Relaxed structures: amorphous Bi50Nb50 oxide

A learned potential made each cell by melting and quenching, and DFT then relaxed it at 0 K.

A cell of the glass, with its volume free (Bi17Nb17O68), relaxed in r2SCAN+rVV10:
102
Lattice="11.682 0 0 0 11.682 0 0 0 11.682" pbc="T T T"
Nb 4.245 3.992 0.124
Nb 5.625 9.494 0.146
O 7.383 9.92 0.071
O 2.916 0.508 0.311
O 5.525 0.043 0.626
O 10.457 9.994 0.68
O 11.49 4.672 0.858
O 5.58 5.168 0.921
Bi 1.161 6.504 0.858
O 1.361 8.986 0.963
O 1.088 2.084 1.095
Bi 8.888 8.651 1.275
O 4.365 2.614 1.388
O 2.802 4.833 1.355
O 7.82 6.16 1.368
Nb 9.569 5.079 1.604
O 10.485 6.8 1.709
O 9.901 3.104 1.913
O 4.671 9.401 1.87
Nb 2.976 1.27 2.122
Nb 0.025 2.973 2.414
Nb 6.204 6.165 2.557
Bi 6.506 0.822 2.68
O 4.376 6.764 2.758
O 7.422 10.62 2.88
O 1.904 0.008 3.029
O 1.343 6.922 2.98
O 4.448 0.579 3.177
O 2.302 2.69 3.236
O 6.632 7.909 3.201
Bi 0.846 9.737 3.297
O 9.132 5.12 3.433
O 0.4 4.516 3.458
Bi 2.616 4.983 3.503
Nb 4.559 8.59 3.555
O 9.383 8.678 3.732
O 11.403 1.816 3.844
O 6.447 4.971 3.856
Bi 11.037 6.649 4.125
O 2.833 9.172 4.15
Nb 7.882 9.477 4.412
O 5.556 9.763 4.658
O 6.478 0.88 4.912
O 0.286 11.055 4.991
Bi 1.312 1.191 5.061
O 0.143 8.552 5.15
O 4.196 4.202 5.28
O 4.295 7.193 5.344
Bi 8.11 4.467 5.465
O 8.696 10.784 5.537
O 7.485 8.261 5.793
Bi 4.764 11.646 5.784
O 0.732 6.062 5.998
O 9.673 5.803 6.084
Bi 2.358 7.95 6.224
O 9.304 2.314 6.268
Nb 4.732 5.491 6.367
O 6.573 5.651 6.59
Bi 10.957 9.97 6.587
Bi 7.729 0.636 6.79
O 0.286 1.36 7.014
O 6.177 10.669 7.158
O 5.202 1.644 7.306
Nb 11.108 5.972 7.367
O 3.191 6.255 7.437
Bi 6.267 8.547 7.445
O 3.781 9.258 7.55
O 1.29 10.25 7.524
Nb 10.493 2.141 7.693
O 10.915 7.857 7.73
O 10.813 4.034 7.845
O 7.344 3.259 8.109
O 4.514 4.343 8.075
O 9.58 0.433 8.251
O 1.901 3.244 8.546
O 8.138 8.616 8.503
Nb 5.715 2.85 8.668
Nb 2.674 10.195 8.74
Nb 2.567 4.872 8.77
O 0.883 5.792 8.77
O 9.752 6.056 9.046
O 3.04 0.296 9.31
Nb 9.632 8.013 9.403
O 10.365 9.797 9.621
O 10.614 2.216 9.778
O 6.079 1.254 9.851
O 1.944 9.166 10.036
Bi 10.76 4.427 10.231
O 4.686 10.262 10.302
Bi 9.82 0.089 10.391
Bi 1.546 1.617 10.537
O 3.827 2.426 10.531
O 5.755 3.97 10.466
O 3.073 5.043 10.557
O 0.29 11.459 10.64
Nb 4.625 0.55 10.772
O 11.38 7.746 10.756
Bi 7.081 5.837 10.93
O 8.741 7.606 11.008
Nb 0.293 9.446 11.231
O 8.925 4.562 11.451
O 5.746 7.709 11.497

A cell of the glass, with its volume free (Bi17Nb17O68), relaxed in r2SCAN+rVV10:
102
Lattice="11.7095 0 0 0 11.7095 0 0 0 11.7095" pbc="T T T"
Nb 6.695 9.565 0.025
O 5.061 10.453 0.074
O 3.723 6.527 0.209
O 0.635 5.413 0.278
O 9.664 4.917 0.955
O 6.408 7.961 1.026
Nb 11.447 9.245 1.14
O 0.167 2.848 1.172
Bi 7.953 3.297 1.237
O 2.752 4.128 1.223
O 1.598 8.728 1.156
O 7.798 10.431 1.216
O 6.928 5.17 1.282
O 5.601 3.032 2.053
O 9.923 8.531 2.186
Nb 1.149 4.264 2.275
Bi 4.709 5.237 2.486
Bi 8.401 6.36 2.53
O 5.495 0.317 2.872
O 0.378 5.86 2.918
O 11.635 10.204 2.907
O 8.516 4.289 3.281
Bi 6.792 10.304 3.269
Nb 5.266 1.997 3.544
O 2.68 5.15 3.532
O 1.171 2.986 3.624
Bi 1.762 0.428 3.669
O 4.351 7.323 3.71
O 6.629 6.054 3.842
Bi 1.918 7.226 3.833
Nb 10.279 9.247 3.915
O 8.872 10.49 3.999
O 3.475 1.763 4.347
O 4.897 4.014 4.429
O 9.635 7.312 4.373
O 6.822 2.177 4.579
O 7.175 8.469 4.804
O 2.543 10.571 4.839
O 0.172 8.375 4.91
Bi 7.259 4.325 5.045
Nb 5.592 7.435 5.094
O 0.304 0.469 5.248
Bi 2.795 3.758 5.285
O 6.794 11.02 5.477
O 11.215 5.442 5.922
O 2.359 6.471 5.916
Nb 10.599 7.151 6.039
O 9.822 9.288 6.01
O 4.78 8.744 6.135
O 9.354 1.914 6.211
O 5.738 6.01 6.331
Nb 7.97 9.741 6.289
Bi 1.36 10.156 6.528
Nb 11.03 1.286 6.661
Bi 7.285 1.27 6.869
O 4.017 3.926 7.211
O 0.25 2.731 7.328
O 9.195 6.843 7.268
O 0.264 7.677 7.468
O 7.203 8.624 7.558
O 8.27 11.142 7.582
O 2.076 0.177 7.75
O 6.773 3.637 7.726
Nb 2.149 6.8 7.742
O 2.637 8.739 7.732
O 10.885 0.039 7.984
Bi 10.924 4.537 7.963
Nb 5.312 4.914 7.984
O 1.209 5.235 8.292
Bi 4.868 8.789 8.264
O 3.957 6.469 8.443
O 5.694 1.293 8.722
O 6.905 6.196 8.768
O 8.298 1.779 8.917
Nb 8.386 7.378 9.042
O 4.197 10.782 9.146
O 9.333 9.045 9.248
O 10.457 6.486 9.42
Bi 11.53 8.525 9.545
Nb 2.275 0.099 9.582
Bi 9.146 11.479 9.605
Nb 6.863 2.871 9.695
O 5.283 4.196 9.787
O 1.782 7.258 9.989
O 0.832 1.29 10.244
O 6.837 8.358 10.156
O 1.698 10.202 10.216
O 7.029 10.976 10.214
Nb 5.312 0.282 10.251
O 10.943 3.999 10.287
O 3.556 1.008 10.691
O 7.889 3.944 10.771
Bi 2.511 5.099 10.929
O 8.569 6.632 10.903
O 6.294 1.784 11.167
Nb 11.313 2.35 11.206
Bi 6.373 6.266 11.156
Nb 10.562 5.795 11.309
Bi 3.02 8.534 11.302
O 9.745 1.53 11.401
O 11.026 10.431 11.619
O 11.017 7.678 11.675

A cell of the glass, with its volume free (Bi17Nb17O68), relaxed in r2SCAN+rVV10:
102
Lattice="11.6109 0 0 0 11.6109 0 0 0 11.6109" pbc="T T T"
Nb 8.279 5.23 0.027
O 6.651 3.727 0.068
O 0.801 4.857 0.159
O 1.785 1.218 0.426
Nb 2.023 3.356 0.386
O 1.215 7.638 0.538
Bi 9.052 10.978 0.455
O 7.11 6.491 0.619
Bi 4.899 5.798 0.72
Nb 0.345 9.275 0.76
Nb 7.968 2.333 1.109
O 6.983 0.382 1.276
Nb 2.971 0.032 1.45
O 4.336 7.922 1.367
O 2.808 5.113 1.614
O 9.414 1.391 1.744
O 2.257 9.809 1.741
O 11.023 10.838 1.684
O 8.352 4.217 1.943
O 4.146 1.487 2.073
Bi 0.904 6.117 2.114
O 1.544 2.954 2.244
O 8.542 9.925 2.298
O 4.607 10.639 2.432
O 11.239 8.4 2.569
Nb 5.768 0.562 2.683
O 6.746 2.434 2.651
O 5.574 5.268 2.773
Bi 11.464 1.213 3.026
Nb 3.64 8.654 3.102
O 1.901 0.378 3.239
Nb 10.03 9.59 3.331
O 2.378 7.353 3.397
Bi 3.1 3.776 3.503
Nb 7.016 4.355 3.466
O 1.374 4.819 4.172
O 5.071 8.148 4.204
O 10.681 11.101 4.268
O 6.257 0.258 4.394
O 7.845 5.587 4.536
O 3.016 9.911 4.471
O 9.062 8.702 4.685
O 5.974 3.558 4.855
O 3.185 2.009 5.008
Nb 2.661 0.029 5.113
O 11.037 2.196 5.152
O 10.846 6.548 5.34
Bi 6.773 9.656 5.285
Bi 5.67 6.294 5.539
Bi 1.308 6.1 5.859
Nb 9.377 7.33 6.178
O 1.207 11.525 6.169
O 7.266 7.654 6.287
O 4.074 0.011 6.384
Bi 4.796 2.612 6.367
O 8.879 3.522 6.534
O 3.791 4.594 6.455
O 1.07 8.433 6.501
O 8.199 10.702 6.561
Nb 10.736 3.099 6.726
Bi 10.674 11.444 6.687
O 0.302 4.499 7.019
O 10.078 8.556 7.317
O 6.383 5.046 7.369
O 4.594 7.018 7.394
O 5.934 9.742 7.435
O 9.112 6.074 7.601
O 11.295 1.666 7.843
Nb 8.005 4.48 8.025
Nb 0.81 8.859 8.21
Nb 7.549 11.02 8.308
Nb 4.016 5.284 8.359
Bi 4.26 10.772 8.415
O 8.906 0.722 8.478
O 11.577 10.542 8.479
O 6.039 0.485 8.722
O 4.545 3.49 8.766
O 9.948 3.64 8.826
O 2.273 5.535 8.831
Bi 6.166 7.727 8.75
O 2.542 9.138 8.806
O 7.442 2.925 8.997
O 0.06 7.452 9.291
O 8.045 9.776 9.557
Bi 0.278 4.952 9.663
Nb 9.354 2.108 9.825
O 7.86 5.434 9.779
O 4.874 6.188 9.848
Bi 9.583 7.756 9.826
Bi 1.025 0.682 9.897
O 5.101 9.194 9.859
O 1.2 2.96 10.201
Bi 5.624 2.393 10.293
O 10.663 0.956 10.616
O 7.914 1.347 10.94
O 1.089 10.251 10.98
Bi 3.344 8.89 11.111
O 9.263 3.345 11.369
O 9.895 6.163 11.353
O 10.258 9.03 11.446
O 3.702 11.049 11.41
O 3.765 3.443 11.476

A cell of the glass, with its volume free (Bi17Nb17O68), relaxed in r2SCAN+rVV10:
102
Lattice="11.7639 0 0 0 11.7639 0 0 0 11.7639" pbc="T T T"
O 0.618 9.057 0.143
Bi 1.007 2.045 0.2
O 6.336 0.989 0.71
O 5.57 3.36 1.048
Bi 3.518 4.677 1.135
O 2.042 6.541 1.13
Nb 10.878 9.238 1.09
O 10.19 11.108 1.055
O 1.083 3.994 1.421
O 6.246 8.872 1.403
Nb 0.35 5.676 1.492
O 8.051 5.86 1.534
Nb 6.56 6.999 1.831
O 10.123 1.995 1.975
O 5.019 6.168 2.125
O 0.846 0.959 2.192
O 11.366 7.558 2.151
Nb 5.435 1.823 2.254
Bi 8.676 3.888 2.344
O 10.423 5.088 2.319
Bi 7.697 10.362 2.287
Nb 10.705 0.406 2.58
O 3.634 1.803 2.604
O 9.17 8.84 2.582
O 11.717 10.172 2.829
O 5.81 0.023 3.025
O 3.211 10.512 3.22
O 0.942 5.768 3.601
O 6.434 2.558 3.654
Bi 9.839 7.134 3.695
O 7.066 7.302 3.703
Bi 1.349 8.776 3.655
O 9.109 11.654 3.66
Bi 2.136 0.861 3.895
O 6.704 9.826 4.21
Nb 4.751 10.609 4.235
O 1.848 3.109 4.267
O 8.412 4.806 4.307
O 11.382 0.95 4.555
Bi 7.45 0.883 4.873
O 11.349 8.229 4.907
Nb 1.078 4.565 4.955
O 8.963 2.401 5.139
O 11.05 4.014 5.342
Nb 6.331 8.023 5.308
O 1.434 10.158 5.305
O 4.342 0.118 5.437
O 4.649 9.041 5.424
Nb 10.756 2.078 5.945
O 5.534 6.449 5.882
Bi 11.061 10.234 5.854
O 2.54 5.285 5.98
Nb 8.687 4.383 6.098
Bi 4.9 4.414 6.228
O 7.661 8.281 6.528
O 9.286 6.108 6.628
O 7.01 4.228 6.834
O 7.108 0.462 7.022
O 0.721 2.257 6.955
O 2.315 7.954 7.096
O 10.422 0.742 7.213
Bi 2.804 10.069 7.276
O 9.669 3.261 7.381
O 10.159 9.119 7.515
O 4.875 2.349 7.559
O 0.681 10.855 7.62
O 0.569 5.418 7.669
Nb 2.277 6.265 7.724
Nb 9.187 7.63 7.847
O 4.019 5.361 8.07
Nb 5.774 0.859 8.225
Nb 0.571 0.87 8.266
O 4.796 11.049 8.549
O 2.332 0.902 8.881
O 10.387 6.826 9.11
O 7.913 7.68 9.244
Bi 9.354 2.318 9.375
Bi 3.402 3.011 9.493
O 2.524 9.895 9.49
O 7.083 1.354 9.57
Nb 11.732 5.21 9.59
O 1.757 6.603 9.571
O 11.341 1.31 9.777
O 10.125 4.28 9.77
Bi 5.594 6.01 9.753
O 4.743 8.029 9.791
O 1.037 3.788 9.908
O 5.44 3.722 10.144
O 4.627 1.261 10.161
Nb 3.447 11.342 10.364
Bi 6.243 9.161 10.813
Bi 8.999 6.597 10.983
Nb 6.397 2.399 11.144
O 3.934 5.815 11.104
Bi 2.678 7.888 11.088
O 8.077 3.111 11.285
O 2.217 0.236 11.528
O 11.46 5.915 11.455
O 6.669 7.047 11.509
O 4.475 10.26 11.463
O 2.96 2.911 11.611
O 9.537 8.494 11.696

A cell of the glass, with its volume free (Bi17Nb17O68), relaxed in r2SCAN+rVV10:
102
Lattice="11.5523 0 0 0 11.5523 0 0 0 11.5523" pbc="T T T"
O 1.581 0.922 0.048
Bi 8.604 10.255 0.012
O 4.806 7.822 0.355
O 7.825 8.284 0.518
O 4.975 2.578 0.646
O 10.549 6.841 0.673
O 7.772 3.398 0.764
Nb 3.514 6.324 0.901
Bi 8.544 5.386 1.24
O 1.587 6.111 1.361
O 10.358 2.015 1.54
Bi 0.974 10.944 1.545
Nb 6.622 1.871 1.587
O 10.017 10.169 1.696
O 5.486 0.344 1.9
O 1.17 3.078 1.874
O 3.592 4.536 1.989
O 6.737 6.144 2.226
Nb 0.068 6.441 2.355
Bi 6.162 8.25 2.397
O 2.963 10.501 2.414
O 10.813 4.702 2.469
O 4.084 7.005 2.55
O 0.241 8.453 2.522
O 6.26 3.282 2.929
O 7.748 1.23 3.035
O 0.619 0.803 3.124
Nb 10.934 2.741 3.056
Nb 2.621 3.357 3.085
O 3.556 1.772 3.224
Nb 10.055 9.075 3.231
Nb 4.251 11.454 3.276
O 8.122 9.225 3.411
O 9.874 7.086 3.539
Bi 5.269 5.347 3.759
O 9.053 3.475 3.861
O 0.996 6.243 4.044
O 5.561 10.208 4.026
O 1.001 3.327 4.253
Nb 7.451 2.705 4.468
O 6.083 7.255 4.608
O 10.538 10.191 4.613
O 3.066 4.467 4.683
Bi 7.492 10.871 4.748
O 10.617 1.721 4.84
O 5.815 1.264 4.899
O 3.407 11.438 5.075
Bi 0.503 0.128 5.203
O 6.666 4.25 5.346
Bi 9.108 5.951 5.283
Nb 1.298 5.058 5.457
O 10.883 4.824 5.7
O 8.157 2.063 6.148
Nb 4.53 0.838 6.273
O 7.291 9.359 6.284
Bi 5.346 8.12 6.423
O 9.601 7.613 6.515
Bi 10.163 2.704 6.731
O 1.773 6.333 6.7
O 4.487 2.686 6.933
O 1.444 3.593 6.986
O 4.504 6.093 7.056
O 11.032 0.723 7.198
O 2.759 0.922 7.319
O 5.534 11.265 7.259
Bi 5.789 4.381 7.532
Nb 8.459 8.585 7.624
O 6.888 7.304 7.678
O 9.572 10.143 7.728
O 9.114 4.939 7.92
Nb 2.6 2.65 8.062
Bi 2.896 6.3 8.54
O 3.69 4.215 8.715
Nb 10.632 11.254 8.809
O 4.203 8.144 9.037
O 0.968 10.848 8.98
O 1.243 1.942 9.23
O 8.915 7.589 9.301
O 7.363 9.657 9.285
O 3.842 10.721 9.328
Nb 9.705 5.716 9.45
O 11.455 6.537 9.429
Bi 5.996 11.359 9.535
O 9.723 0.995 9.693
O 5.978 3.351 9.691
O 3.681 1.747 9.777
Nb 2.339 0.214 9.915
Bi 8.106 2.818 10.289
Bi 6.809 7.54 10.257
O 10.377 9.903 10.365
O 10.108 4.198 10.504
O 8.024 5.635 10.657
Nb 3.864 9.041 10.652
Nb 4.311 3.475 10.758
Bi 0.217 8.048 10.92
O 2.444 3.907 11.011
O 2.548 7.489 11.069
O 5.478 10.009 11.129
O 4.645 5.366 11.194
O 2.34 10.145 11.165
Bi 0.563 2.918 11.31
O 7.292 1.089 11.456

A cell of the glass, with its volume free (Bi17Nb17O68), relaxed in r2SCAN+rVV10:
102
Lattice="11.6011 0 0 0 11.6011 0 0 0 11.6011" pbc="T T T"
O 10.81 1.37 0.058
O 7.494 2.501 0.106
O 4.336 4.861 0.331
Nb 5.949 3.79 0.403
O 4.355 8.419 0.391
O 9.835 6.886 0.547
O 7.059 9.166 0.459
Bi 7.665 7.014 0.762
Nb 0.751 2.055 0.893
O 2.446 6.234 0.912
Bi 2.148 8.288 0.89
O 2.508 3.239 1.276
Nb 5.231 9.834 1.27
Bi 9.155 3.384 1.429
O 7.416 4.754 1.394
O 1.687 0.551 1.453
O 3.801 10.619 2.113
O 5.314 3.318 2.208
O 6.467 11.361 2.23
O 0.029 2.938 2.312
O 0.309 7.706 2.403
Bi 3.899 1.61 2.489
O 10.019 5.046 2.665
O 8.488 7.615 2.687
Nb 10.228 6.861 2.826
O 5.678 8.613 2.8
O 10.884 11.402 2.833
Bi 4.013 5.049 3.045
O 3.057 8.036 2.961
Bi 1.379 10.758 3.179
O 1.697 5.274 3.387
Nb 6.782 11.519 3.995
O 3.437 3.181 4.078
O 2.195 0.794 4.241
O 8.572 10.426 4.158
O 5.321 1.221 4.326
Bi 1.572 7.18 4.345
Nb 4.556 8.531 4.334
Nb 10.085 0.073 4.508
O 8.137 1.186 4.531
Bi 0.916 3.506 4.47
O 10.497 1.918 4.649
O 10.49 7.077 4.645
O 5.496 4.701 4.832
O 3.78 6.78 4.942
O 3.341 9.704 5.038
O 6.115 10.035 4.981
Bi 8.899 3.296 5.237
O 0.074 10.779 5.298
Bi 7.963 8.552 5.352
O 5.969 7.579 5.544
Nb 4.791 2.794 5.616
O 10.774 4.313 5.604
O 1.608 5.283 5.987
O 6.491 2.651 6.309
Nb 5.275 5.927 6.345
Bi 2.475 11.597 6.303
O 9.588 11.46 6.543
O 3.818 1.676 6.683
O 4.021 4.293 6.778
Bi 11.051 6.052 6.814
O 8.931 6.768 7.071
O 9.066 2.604 7.238
Bi 7.579 1.017 7.345
O 0.67 0.902 7.351
O 6.654 5.412 7.39
O 7.937 9.192 7.431
Nb 11.111 10.988 7.545
Nb 2.471 5.153 7.704
O 10.664 9.027 7.698
O 4.122 6.549 7.808
O 1.438 3.635 8.01
O 1.351 9.964 7.964
O 1.455 6.745 8.1
Nb 9.087 8.062 8.442
O 10.567 4.786 8.763
Bi 11.411 2.751 8.983
Bi 7.89 4.485 8.961
O 7.047 2.188 9.116
Nb 0.997 8.506 9.115
O 6.527 11.337 9.082
O 10.461 11.501 9.213
O 10.886 7.349 9.343
O 6.019 8.423 9.486
O 2.972 4.98 9.721
O 8.544 6.565 9.767
Bi 4.507 6.861 10.024
O 8.785 9.319 9.998
O 2.589 8.063 10.062
Nb 6.932 9.83 10.195
O 6.324 4.862 10.396
Nb 6.587 1.117 10.647
Nb 10.473 5.893 10.593
O 0.344 9.384 10.603
O 1.135 3.076 10.808
O 8.07 0.002 11.141
O 9.669 4.203 11.139
O 0.593 5.575 11.072
O 5.084 2.129 11.327
Bi 10.143 10.861 11.26
O 5.518 10.996 11.279
Nb 2.38 4.644 11.498
